Relaxed surfaces of Rb3Pd9Si2Ge4 (Cmcm)

Miller indices refer to the conventional cell with roughly a = 10.6 Å, b = 18.4 Å, c = 7.0 Å. A slab's termination, or an adsorbate's site, needn't be the most stable one. Unless it was free, the lattice is the bulk crystal's, which may come from another functional.

A (221) slab (24 Ge, 54 Pd, 18 Rb and 12 Si atoms), relaxed in r2SCAN with the first 41 atoms held:
108
Lattice="10.6497 0 0 -5.3128 16.7628 0 0 0 27.4472" pbc="T T F"
Si 1.513 12.75 11.601
Pd 0.012 2.143 11.799
Pd -2.644 10.524 11.799
Pd 2.681 10.524 11.799
Si 3.849 8.299 11.997
Ge 6.801 8.273 12.036
Rb -0.016 8.207 12.135
Ge 1.858 3.782 12.492
Pd 2.718 6.235 12.519
Ge 8.814 3.725 12.579
Pd 7.958 6.148 12.626
Pd 0.138 14.543 12.63
Rb 5.347 3.608 12.757
Pd 2.716 1.563 13.226
Pd 5.223 9.953 13.237
Pd 7.956 1.498 13.348
Ge -1.907 15.849 13.259
Si 2.064 15.849 13.26
Rb 5.397 15.771 13.378
Pd 0.012 5.067 13.724
Pd -2.644 13.448 13.724
Pd 2.681 13.448 13.724
Pd 2.718 8.636 14.099
Rb -0.036 11.125 14.07
Pd 5.451 0.181 14.21
Pd -2.692 8.571 14.221
Ge -3.382 11.047 14.188
Si 3.297 11.048 14.187
Rb 5.327 6.526 14.691
Pd 2.716 3.986 14.821
Pd 5.223 12.354 14.817
Pd 7.956 3.899 14.929
Ge 1.86 6.409 14.868
Ge -1.834 6.351 14.956
Rb 0.04 1.926 15.312
Ge 3.873 1.861 15.411
Si 6.825 1.835 15.45
Pd 0.012 7.991 15.648
Pd -2.644 16.372 15.648
Pd 2.681 16.372 15.648
Si 3.849 14.147 15.846
Rb -0.088 1.433 7.509
Rb 0.057 14.18 7.966
Pd 7.518 4.176 8.087
Ge 6.691 1.935 8.164
Rb 5.319 9.001 8.277
Si 4.186 2.026 8.497
Ge -3.459 14.571 8.696
Ge 3.57 14.411 8.778
Pd 2.745 0.197 8.887
Pd 0.078 8.757 8.924
Pd 2.701 16.76 8.975
Ge -1.973 9.995 9.307
Si 1.996 9.934 9.435
Pd 5.067 4.051 9.452
Rb -0.052 5.177 9.466
Pd 2.513 12.307 9.545
Pd -2.448 12.431 9.464
Pd 7.978 7.726 10.03
Pd 5.344 15.814 9.966
Pd 2.679 7.716 10.084
Pd 2.676 2.793 10.221
Ge 7.228 5.278 10.195
Pd 7.935 2.627 10.397
Si 3.251 5.213 10.366
Pd 0.077 11.104 10.436
Rb 5.373 0.4 10.895
Pd 5.209 6.51 10.946
Pd -2.632 14.864 11.017
Ge 1.801 0.558 11.072
Pd 2.686 14.75 11.109
Ge 8.862 0.489 11.168
Rb 5.392 12.51 11.193
Ge -1.411 12.804 11.592
Ge -3.879 14.105 15.88
Rb -0.007 14.255 16.023
Ge 1.787 9.612 16.332
Pd 2.712 12.108 16.336
Ge -1.748 9.629 16.378
Pd -2.656 12.051 16.443
Pd 5.387 3.646 16.474
Rb 5.354 9.791 16.623
Pd 5.26 15.796 17.025
Pd 2.741 7.445 17.131
Pd 7.942 7.471 17.09
Ge 3.291 4.913 17.156
Si 7.288 4.916 17.166
Pd 7.92 2.428 17.406
Pd 2.641 2.454 17.373
Pd 0.034 11.093 17.497
Pd 5.258 6.148 17.889
Pd 2.763 14.608 17.89
Si 8.64 0.198 18.001
Rb 0.016 5.008 17.975
Pd -2.739 14.551 17.971
Ge 1.956 0.189 18.12
Pd -0.11 1.391 18.518
Pd 2.727 10.02 18.513
Pd -2.724 9.965 18.563
Ge 1.977 12.377 18.728
Ge -1.95 12.333 18.813
Rb 5.3 0.812 19.045
Ge 4.192 8.122 19.093
Pd 0.005 13.629 19.134
Si 6.743 7.971 19.156
Pd 7.602 5.794 19.304
Rb 5.324 13.065 19.606
Rb -0.031 8.843 20.035

A (131) slab (24 Ge, 54 Pd, 18 Rb and 12 Si atoms), relaxed in r2SCAN with the first 36 atoms held:
108
Lattice="12.7348 0 0 0.594 12.731 0 0 0 28.0555" pbc="T T F"
Rb 5.405 7.702 12.206
Rb 9.848 11.965 12.188
Rb 0.962 3.407 12.256
Si 0.53 8.601 12.706
Ge 8.623 4.003 12.862
Pd 2.089 0.005 13.127
Pd 8.825 6.495 13.052
Pd 6.901 10.606 13.178
Ge 5.166 12.54 13.171
Pd 4.146 2.336 13.274
Pd 10.513 2.336 13.274
Pd 10.81 8.701 13.274
Pd 6.203 4.667 13.42
Ge 3.72 4.862 13.376
Pd 1.985 6.797 13.369
Pd 12.795 10.908 13.496
Ge 12.404 0.668 13.685
Si 8.356 8.801 13.841
Rb 7.33 1.265 14.291
Rb 3.481 9.701 14.341
Rb 11.773 5.438 14.359
Ge 2.255 1.841 14.918
Ge 7.09 6.391 14.983
Pd 0.405 8.451 15.109
Pd 4.608 6.336 15.176
Pd 11.215 12.562 15.236
Si 11.34 10.155 15.264
Pd 2.221 4.351 15.393
Pd 8.589 4.351 15.393
Pd 8.886 10.716 15.393
Pd 6.557 8.87 15.55
Si 6.431 11.278 15.521
Pd 12.57 2.365 15.609
Pd 4.038 0.25 15.676
Ge 10.087 2.311 15.802
Ge 2.188 6.86 15.867
Rb 9.739 3.279 7.348
Rb 5.709 11.787 7.357
Rb 1.302 7.423 7.502
Ge 12.682 0.028 8.55
Si 4.302 4.331 8.632
Ge 8.969 8.483 8.848
Ge 7.765 0.749 9.059
Pd 12.606 2.494 9.131
Pd 10.692 6.7 9.115
Pd 6.488 8.828 9.053
Pd 10.282 0.589 9.223
Ge 4.018 9.242 9.212
Pd 8.484 10.987 9.22
Pd 5.954 2.677 9.259
Pd 4.001 6.699 9.348
Pd 2.161 11.031 9.306
Pd 1.911 4.712 9.404
Si 12.222 4.852 9.435
Rb 11.828 9.912 9.627
Rb 7.423 5.582 9.686
Rb 3.016 1.271 9.906
Ge 6.664 10.542 10.736
Ge 10.915 2.296 10.828
Pd 8.475 2.265 10.903
Pd 2.341 8.52 10.94
Pd 4.352 4.319 10.983
Pd 12.59 0.193 11.069
Pd 6.179 0.268 11.1
Si 2.558 6.146 11.122
Pd 12.842 6.645 11.055
Pd 10.416 4.812 11.283
Si 10.315 7.252 11.341
Pd 8.499 8.92 11.446
Pd 4.293 10.994 11.392
Ge 6.12 2.772 11.691
Ge 1.801 10.918 11.677
Rb 5.208 3.508 16.69
Rb 9.68 7.639 16.685
Rb 1.293 12.022 16.737
Si 9.434 12.712 16.899
Ge 4.642 8.022 16.951
Ge 0.714 3.918 17.309
Pd 10.888 4.082 17.342
Pd 4.941 10.514 17.269
Pd 6.401 -0.001 17.397
Pd 2.448 1.889 17.399
Ge 12.659 8.989 17.52
Pd 8.303 2.303 17.645
Pd 12.935 6.481 17.621
Pd 6.545 6.566 17.569
Pd 10.819 10.897 17.564
Pd 2.362 8.818 17.659
Ge 8.526 4.768 17.854
Si 4.467 12.712 18.056
Pd 9.331 12.69 19.216
Pd 4.716 8.266 19.298
Pd 4.625 1.66 19.419
Si 1.408 2.471 19.449
Pd 11.234 8.575 19.398
Pd 0.673 10.404 19.388
Ge 3.212 10.39 19.445
Si 6.931 1.582 19.459
Pd 6.897 3.998 19.484
Pd 12.737 4.318 19.55
Ge 11.062 6.117 19.477
Pd 2.137 0.195 19.635
Pd 8.598 6.359 19.627
Rb 7.506 9.963 19.736
Ge 6.055 6.331 19.991
Ge 11.071 11.108 19.995
Rb 1.881 6.991 20.694
Rb 10.189 2.607 20.794

A (131) slab (40 Ge, 90 Pd, 30 Rb and 20 Si atoms), relaxed in r2SCAN with the first 36 atoms held:
180
Lattice="12.7348 0 0 0.594 12.731 0 0 0 36.5321" pbc="T T F"
Rb 5.405 3.263 16.427
Rb 1.556 11.732 16.445
Rb 9.848 7.436 16.494
Si 9.416 12.631 16.945
Ge 4.774 8.033 17.101
Pd 4.976 10.525 17.29
Pd 2.458 1.904 17.416
Ge 0.723 3.839 17.41
Pd 10.975 4.035 17.365
Pd 6.367 0 17.512
Pd 0.297 6.366 17.512
Pd 6.664 6.366 17.512
Ge 12.606 8.892 17.614
Pd 10.871 10.827 17.608
Pd 8.352 2.206 17.734
Pd 2.354 8.696 17.659
Ge 8.555 4.698 17.923
Si 3.913 0.1 18.079
Rb 3.481 5.295 18.53
Rb 11.773 0.999 18.579
Rb 7.924 9.468 18.597
Ge 11.141 5.871 19.156
Ge 3.241 10.42 19.222
Pd 9.291 12.481 19.347
Pd 0.759 10.366 19.415
Si 6.897 1.453 19.503
Pd 6.772 3.861 19.474
Pd 4.443 2.015 19.631
Pd 4.74 8.38 19.631
Pd 11.107 8.38 19.631
Pd 2.114 0.169 19.788
Si 1.988 2.576 19.759
Pd 8.721 6.395 19.847
Pd 12.924 4.28 19.915
Ge 6.239 6.34 20.04
Ge 11.074 10.89 20.106
Rb 9.671 3.306 7.31
Rb 5.613 11.839 7.28
Rb 1.403 7.547 7.378
Ge 12.525 0.312 8.529
Si 4.287 4.479 8.62
Ge 8.767 8.611 8.663
Pd 6.316 8.807 8.895
Ge 7.636 0.801 8.959
Pd 8.331 11.052 9.147
Pd 5.827 2.716 9.24
Ge 3.908 9.419 9.189
Pd 2.029 11.224 9.236
Pd 10.125 0.691 9.289
Si 12.199 5.135 9.282
Pd 4.031 6.832 9.311
Pd 12.204 2.757 9.359
Pd 1.881 4.914 9.354
Pd 10.533 7.034 9.362
Rb 11.771 10.03 9.352
Rb 2.867 1.416 9.745
Rb 7.482 5.558 9.678
Ge 6.611 10.41 10.687
Pd 6.092 0.128 10.927
Pd 12.962 6.74 10.949
Pd 2.334 8.644 10.925
Pd 12.49 0.244 11.016
Pd 8.172 2.156 10.984
Pd 4.305 4.39 10.969
Ge 10.612 2.28 11.083
Si 2.628 6.252 11.121
Pd 10.667 4.882 11.218
Pd 8.715 8.768 11.3
Pd 4.248 11.081 11.303
Ge 1.731 11.004 11.614
Ge 5.843 2.625 11.698
Si 10.682 7.338 11.657
Rb 5.54 7.615 12.087
Rb 9.867 11.834 12.098
Rb 0.942 3.43 12.174
Si 13.045 8.569 12.646
Ge 8.683 4.035 12.686
Ge 4.509 0.017 12.972
Pd 2.036 0.093 13.037
Pd 8.927 6.471 13.048
Pd 6.843 10.628 13.175
Pd 1.973 6.926 13.332
Pd 3.977 2.526 13.417
Pd 6.207 4.625 13.362
Ge 3.705 5.015 13.405
Pd 10.403 2.413 13.539
Pd 12.755 10.9 13.465
Ge 12.307 0.702 13.579
Pd 10.624 8.866 13.555
Si 8.246 8.776 13.761
Rb 7.34 1.222 14.248
Rb 3.524 9.738 14.267
Rb 11.863 5.402 14.4
Ge 2.19 1.769 14.944
Ge 7.135 6.312 14.964
Pd 0.416 8.464 15.09
Pd 8.685 4.289 15.231
Pd 4.667 6.391 15.192
Pd 11.226 12.574 15.236
Pd 8.953 10.627 15.283
Pd 2.276 4.261 15.366
Si 11.431 10.195 15.372
Pd 6.545 8.84 15.52
Pd 4.092 0.22 15.624
Pd 12.551 2.316 15.636
Si 6.507 11.247 15.564
Ge 2.193 6.844 15.834
Ge 10.063 2.262 15.945
Rb 1.564 7.349 20.693
Rb 5.952 11.508 20.744
Rb 9.641 3.331 20.956
Si 5.106 4 21.212
Ge 0.923 12.093 21.3
Pd 0.518 1.884 21.586
Pd 2.675 3.943 21.621
Pd 11.403 5.968 21.619
Ge 9.601 7.863 21.63
Pd 7.14 8.033 21.586
Ge 8.195 0.269 21.733
Pd 2.795 10.449 21.845
Pd 9.099 10.481 21.798
Pd 10.658 0.044 21.859
Pd 6.443 2.148 21.885
Pd 4.491 6.25 21.958
Ge 4.75 8.751 22.165
Si 0.206 4.25 22.312
Rb 12.294 9.444 22.804
Rb 3.396 0.854 22.913
Ge 7.212 9.827 23.383
Ge 11.519 1.645 23.522
Pd 8.988 1.714 23.581
Pd 4.822 3.752 23.59
Si 2.924 5.493 23.63
Pd 7.337 12.326 23.642
Pd 3.032 7.908 23.717
Si 10.732 6.587 23.848
Pd 0.978 12.36 23.783
Pd 10.962 4.234 23.942
Pd 0.479 6.19 23.929
Pd 9.14 8.427 24.084
Pd 4.877 10.453 24.145
Ge 6.518 2.032 24.398
Ge 2.444 10.35 24.388
Rb 6.362 6.703 24.655
Rb 10.222 11.642 24.991
Rb 1.135 3.1 25.24
Ge 8.906 3.587 25.237
Si 1.274 8.122 25.359
Pd 11.619 7.935 25.614
Pd 9.385 6.03 25.735
Ge 5.814 12.164 25.656
Pd 10.74 2.019 25.919
Ge 4.132 4.326 25.901
Pd 7.485 9.986 25.86
Pd 3.189 12.186 25.898
Pd 2.502 6.231 26.038
Pd 4.356 1.877 26.107
Pd 6.533 3.81 26.146
Pd 0.565 10.343 26.16
Ge 0.142 0.058 26.263
Si 9.415 8.515 26.472
Rb 4.368 9.05 27.436
Pd 8.938 3.457 27.629
Pd 7.695 7.713 27.718
Pd 0.883 7.956 27.667
Si 11.628 9.521 27.702
Pd 2.756 3.771 27.837
Pd 4.909 5.6 27.804
Si 7.16 11.333 27.825
Pd 11.675 12.005 27.781
Ge 2.555 1.294 27.883
Ge 7.382 5.359 27.949
Pd 12.8 1.68 28.011
Pd 9.304 10.325 27.958
Pd 5.154 12.497 27.952
Ge 10.24 1.531 28.294
Rb 11.55 5.376 28.369
Ge 2.456 6.205 28.491
Rb 6.08 2.313 29.344
Rb 1.562 11.24 29.633

A (201) slab (24 Ge, 54 Pd, 18 Rb and 12 Si atoms), relaxed in r2SCAN with the first 39 atoms held:
108
Lattice="12.7449 0 0 -0.6138 12.7301 0 0 0 28.6057" pbc="T T F"
Rb 5.451 1.175 12.185
Rb 0.928 5.486 12.185
Rb 9.239 9.711 12.185
Ge 4.417 8.77 12.697
Si 0.282 0.758 12.88
Pd 6.439 4.661 12.993
Ge 8.938 4.854 13.07
Pd 10.64 6.78 13.063
Pd -0.176 11.094 13.116
Pd 2.22 2.329 13.244
Pd 8.592 2.329 13.244
Pd 1.913 8.694 13.244
Pd 4.001 6.295 13.372
Pd 5.931 10.608 13.425
Ge 7.633 12.534 13.418
Pd 10.131 12.728 13.495
Si 4.157 3.901 13.608
Ge 12.154 8.619 13.792
Rb 11.733 3.484 14.303
Rb 7.332 7.678 14.303
Rb 2.898 11.903 14.303
Ge 6.624 2.816 14.814
Si 10.951 11.031 14.998
Pd 2.423 4.638 15.111
Ge 2.495 7.143 15.188
Pd 4.337 8.936 15.18
Pd 8.552 11.071 15.234
Pd 0.297 0.311 15.362
Pd 6.669 0.311 15.362
Pd -0.01 6.676 15.362
Pd 4.172 2.282 15.49
Pd 8.388 4.417 15.543
Ge 10.229 6.21 15.535
Pd 10.302 8.715 15.612
Si 1.773 2.322 15.725
Ge 6.101 10.537 15.909
Rb 9.827 1.45 16.42
Rb 5.393 5.675 16.42
Rb 0.992 9.869 16.42
Rb 1.362 1.578 7.308
Rb 4.568 9.322 7.763
Ge 8.887 0.253 8.513
Si 4.053 4.965 8.77
Rb 7.704 3.704 9.067
Pd 1.929 10.841 9.118
Pd 4.266 2.52 9.168
Ge 12.107 3.957 9.169
Pd -0.091 6.416 9.178
Si 7.648 8.081 9.171
Pd 9.917 8.191 9.161
Ge 0.854 8.671 9.18
Pd 7.771 10.511 9.2
Ge 3.991 0.048 9.268
Pd 10.561 1.925 9.316
Pd 1.903 4.157 9.35
Pd 5.84 12.72 9.268
Pd 5.779 6.442 9.364
Rb 11.299 11.506 9.498
Ge 10.703 6.52 10.62
Si 2.628 2.414 10.806
Pd 6.224 8.793 10.926
Pd 8.864 0.287 10.957
Pd 0.266 2.417 10.96
Pd 4.281 4.556 11.132
Pd 3.958 10.799 11.084
Ge 6.417 11.25 11.069
Pd 8.064 6.429 11.237
Pd 2.015 0.073 11.334
Pd 10.445 4.125 11.3
Pd 12.282 8.38 11.297
Ge 1.405 10.235 11.386
Si 5.649 6.504 11.647
Ge 10.679 1.709 11.718
Ge 0.558 4.643 16.861
Si 8.455 9.454 17.004
Pd 2.51 0.616 17.259
Ge 5.059 0.836 17.284
Pd 6.754 2.773 17.275
Pd 8.673 7.061 17.3
Pd 10.786 4.58 17.484
Pd 10.386 10.863 17.523
Pd 0.062 2.237 17.588
Pd 2.064 6.406 17.594
Ge 3.799 8.446 17.573
Pd 4.209 10.974 17.574
Si -0.417 12.609 17.734
Pd 6.252 8.693 17.774
Ge 8.31 4.668 17.978
Rb 11.738 7.67 18.838
Rb 7.271 12.181 19.066
Pd 0.415 4.651 19.262
Pd 4.557 6.89 19.309
Si 7.031 7.06 19.328
Pd 8.675 9.117 19.3
Pd 11.341 0.403 19.355
Pd 8.762 2.797 19.4
Pd 2.246 8.73 19.36
Pd -0.106 11.045 19.396
Ge 11.251 2.906 19.489
Ge 2.345 11.204 19.451
Pd 4.589 0.277 19.574
Ge 6.02 2.261 19.641
Pd 6.485 4.704 19.59
Si 10.269 10.776 19.929
Ge 2.224 6.153 20.013
Rb 2.012 2.051 20.57
Rb 5.064 9.577 21.176
Rb 9.466 5.422 21.383

A (041) slab (24 Ge, 54 Pd, 18 Rb and 12 Si atoms), relaxed in r2SCAN with the first 39 atoms held:
108
Lattice="10.6376 0 0 -5.3188 16.7686 0 0 0 27.4564" pbc="T T F"
Pd 0 5.077 11.802
Pd -2.659 13.461 11.802
Pd 2.659 13.461 11.802
Rb 0 11.174 12.092
Ge 3.771 11.179 12.085
Ge 6.867 11.179 12.085
Si -1.786 6.713 12.499
Si 1.786 6.713 12.499
Pd 5.319 0.739 12.567
Pd -2.582 9.057 12.693
Pd 2.582 9.057 12.693
Rb 5.319 6.532 12.774
Ge 3.302 2.045 13.221
Ge 7.336 2.045 13.221
Pd 2.582 4.542 13.182
Pd 8.055 4.542 13.182
Pd 5.319 12.837 13.293
Rb 0 1.89 13.458
Pd 0 8 13.728
Pd -2.659 16.384 13.728
Pd 2.659 16.384 13.728
Rb 0 14.11 13.999
Pd 5.319 3.162 14.163
Ge -3.302 13.954 14.235
Ge 3.302 13.954 14.235
Pd -2.582 11.457 14.275
Pd 2.582 11.457 14.275
Rb 5.319 9.467 14.682
Pd 2.582 6.943 14.763
Pd 8.055 6.943 14.763
Pd 5.319 15.26 14.889
Si -1.786 9.286 14.957
Si 1.786 9.286 14.957
Rb 0 4.825 15.364
Ge 3.771 4.821 15.372
Ge 6.867 4.821 15.372
Pd 2.659 2.538 15.654
Pd 7.978 2.538 15.654
Pd 0 10.923 15.654
Rb -0.08 4.453 7.466
Rb 5.323 0.311 8.115
Pd 7.531 7.091 8.121
Ge 6.723 4.851 8.219
Ge 4.081 4.906 8.403
Rb 5.292 11.873 8.35
Si 1.365 0.723 8.886
Si 9.303 0.673 8.909
Pd -0.018 11.722 8.919
Pd 8.126 2.919 8.986
Pd 2.53 3.013 8.974
Ge -2.052 12.993 9.285
Ge 2.031 12.969 9.291
Rb -0.058 8.137 9.42
Pd -2.722 15.439 9.44
Pd 5.111 6.909 9.527
Pd 2.726 15.413 9.454
Pd -2.644 10.671 10.045
Pd 2.567 10.648 10.086
Ge 7.243 8.218 10.222
Pd 0.008 2.384 10.272
Ge 3.191 8.174 10.304
Pd -0.006 14.096 10.339
Pd 2.638 5.613 10.397
Pd 7.996 5.561 10.447
Rb 5.337 3.305 10.828
Pd 2.522 1.03 10.994
Pd 8.14 0.995 11.014
Pd 5.248 9.404 11.018
Si 8.75 3.449 11.183
Si 1.885 3.476 11.176
Rb 5.331 15.405 11.408
Ge 1.504 15.742 11.522
Ge -1.514 15.752 11.516
Ge 1.474 0.284 15.92
Ge 9.148 0.271 15.926
Rb 5.324 0.475 16.032
Si 1.807 12.538 16.308
Si -1.814 12.56 16.297
Pd 5.26 6.603 16.437
Pd -2.592 15.003 16.45
Pd 2.605 14.969 16.465
Rb 5.339 12.673 16.63
Pd -2.622 10.448 17.029
Pd -0.016 1.946 17.133
Ge 3.196 7.864 17.117
Pd 2.63 10.406 17.062
Ge 7.269 7.838 17.169
Pd 0.003 13.772 17.313
Pd 2.579 5.407 17.367
Pd 7.982 5.392 17.412
Pd 5.127 9.101 17.916
Pd 7.985 0.63 18.024
Pd 2.636 0.66 18.013
Ge 2.001 3.105 18.144
Rb -0.026 7.998 18.142
Ge 8.591 3.078 18.152
Pd -0.031 4.347 18.544
Pd 2.591 12.949 18.483
Pd -2.581 13.023 18.465
Si 1.818 15.23 18.686
Si -1.798 15.292 18.666
Rb 5.29 3.937 19.029
Ge 4.08 11.06 19.069
Ge 6.735 11.072 19.248
Pd 0.024 16.516 19.247
Pd 7.526 8.827 19.335
Rb 5.32 15.786 19.499
Rb -0.072 11.999 20.264

A (131) slab (24 Ge, 54 Pd, 18 Rb and 12 Si atoms), relaxed in r2SCAN with the first 42 atoms held:
108
Lattice="12.7348 0 0 0.594 12.731 0 0 0 28.8059" pbc="T T F"
Si 6.431 11.278 12.033
Pd 12.57 2.365 12.121
Pd 6.557 8.87 12.062
Pd 4.038 0.25 12.188
Ge 10.087 2.311 12.314
Ge 2.188 6.86 12.379
Rb 5.405 3.263 12.939
Rb 9.848 7.436 13.006
Rb 1.556 11.732 12.957
Si 9.416 12.631 13.457
Ge 4.774 8.033 13.613
Pd 4.976 10.525 13.802
Pd 2.458 1.904 13.928
Ge 0.723 3.839 13.922
Pd 10.975 4.035 13.877
Pd 6.367 0 14.024
Pd 0.297 6.366 14.024
Pd 6.664 6.366 14.024
Ge 12.606 8.892 14.126
Pd 10.871 10.827 14.12
Pd 8.352 2.206 14.246
Pd 2.354 8.696 14.171
Ge 8.555 4.698 14.435
Si 3.913 0.1 14.591
Rb 3.481 5.295 15.042
Rb 11.773 0.999 15.091
Rb 7.924 9.468 15.109
Ge 11.141 5.871 15.669
Ge 3.241 10.42 15.734
Pd 0.759 10.366 15.927
Pd 9.291 12.481 15.86
Si 6.897 1.453 16.015
Pd 6.772 3.861 15.986
Pd 4.443 2.015 16.143
Pd 4.74 8.38 16.143
Pd 11.107 8.38 16.143
Pd 2.114 0.169 16.3
Si 1.988 2.576 16.271
Pd 12.924 4.28 16.427
Pd 8.721 6.395 16.359
Ge 6.239 6.34 16.552
Ge 11.074 10.89 16.618
Rb 5.662 7.227 8.01
Rb 1.275 3.076 8.079
Pd 8.609 8.8 8.18
Rb 10.274 11.707 8.189
Ge 8.759 4.043 9.288
Si 0.435 8.43 9.333
Pd 8.639 6.489 9.742
Ge 5.143 12.495 9.652
Pd 2.066 0.127 9.845
Ge 3.84 4.769 9.834
Pd 6.888 10.697 9.794
Ge 12.338 0.593 9.97
Pd 4.068 2.278 9.98
Pd 10.451 2.349 9.958
Pd 6.356 4.603 9.966
Pd 2.045 6.734 9.96
Pd 10.777 8.836 10.069
Pd 12.892 10.79 10.079
Rb 7.386 1.203 10.396
Si 8.347 8.832 10.402
Rb 3.574 9.601 10.412
Rb 11.82 5.36 10.575
Ge 2.212 1.891 11.483
Ge 7.014 6.34 11.548
Pd 4.569 6.312 11.646
Pd 0.438 8.397 11.683
Pd 11.226 12.596 11.687
Pd 8.664 4.298 11.83
Si 11.423 10.217 11.84
Pd 2.242 4.357 11.88
Pd 8.969 10.738 11.853
Rb 9.706 3.129 17.338
Rb 5.776 11.704 17.385
Si 5.063 4.016 17.69
Rb 1.379 7.487 17.692
Ge 0.796 12.08 17.759
Pd 0.479 1.843 17.964
Pd 2.656 3.905 18.092
Ge 9.631 7.909 18.12
Pd 7.167 8.084 18.113
Ge 8.143 0.204 18.245
Pd 11.2 5.952 18.206
Pd 6.402 2.145 18.331
Pd 9.104 10.385 18.323
Pd 2.728 10.594 18.3
Pd 4.612 6.295 18.519
Pd 11.177 12.654 18.512
Ge 4.753 8.8 18.613
Si 12.866 4.114 18.726
Ge 7.141 9.882 19.855
Pd 11.314 2.885 20.044
Pd 4.845 3.768 20.012
Pd 0.708 11.769 20.116
Pd 7.333 12.298 20.105
Pd 8.842 1.43 20.235
Rb 7.897 5.397 20.342
Si 3.342 5.605 20.378
Pd 4.816 10.493 20.398
Si 11.728 5.256 20.512
Pd 3.441 7.947 20.455
Rb 2.734 1.125 20.593
Pd 1.306 4.601 20.667
Ge 2.362 10.131 20.742
Ge 6.392 1.954 20.778
Ge 11.101 0.596 20.857
Rb 11.45 9.172 20.893
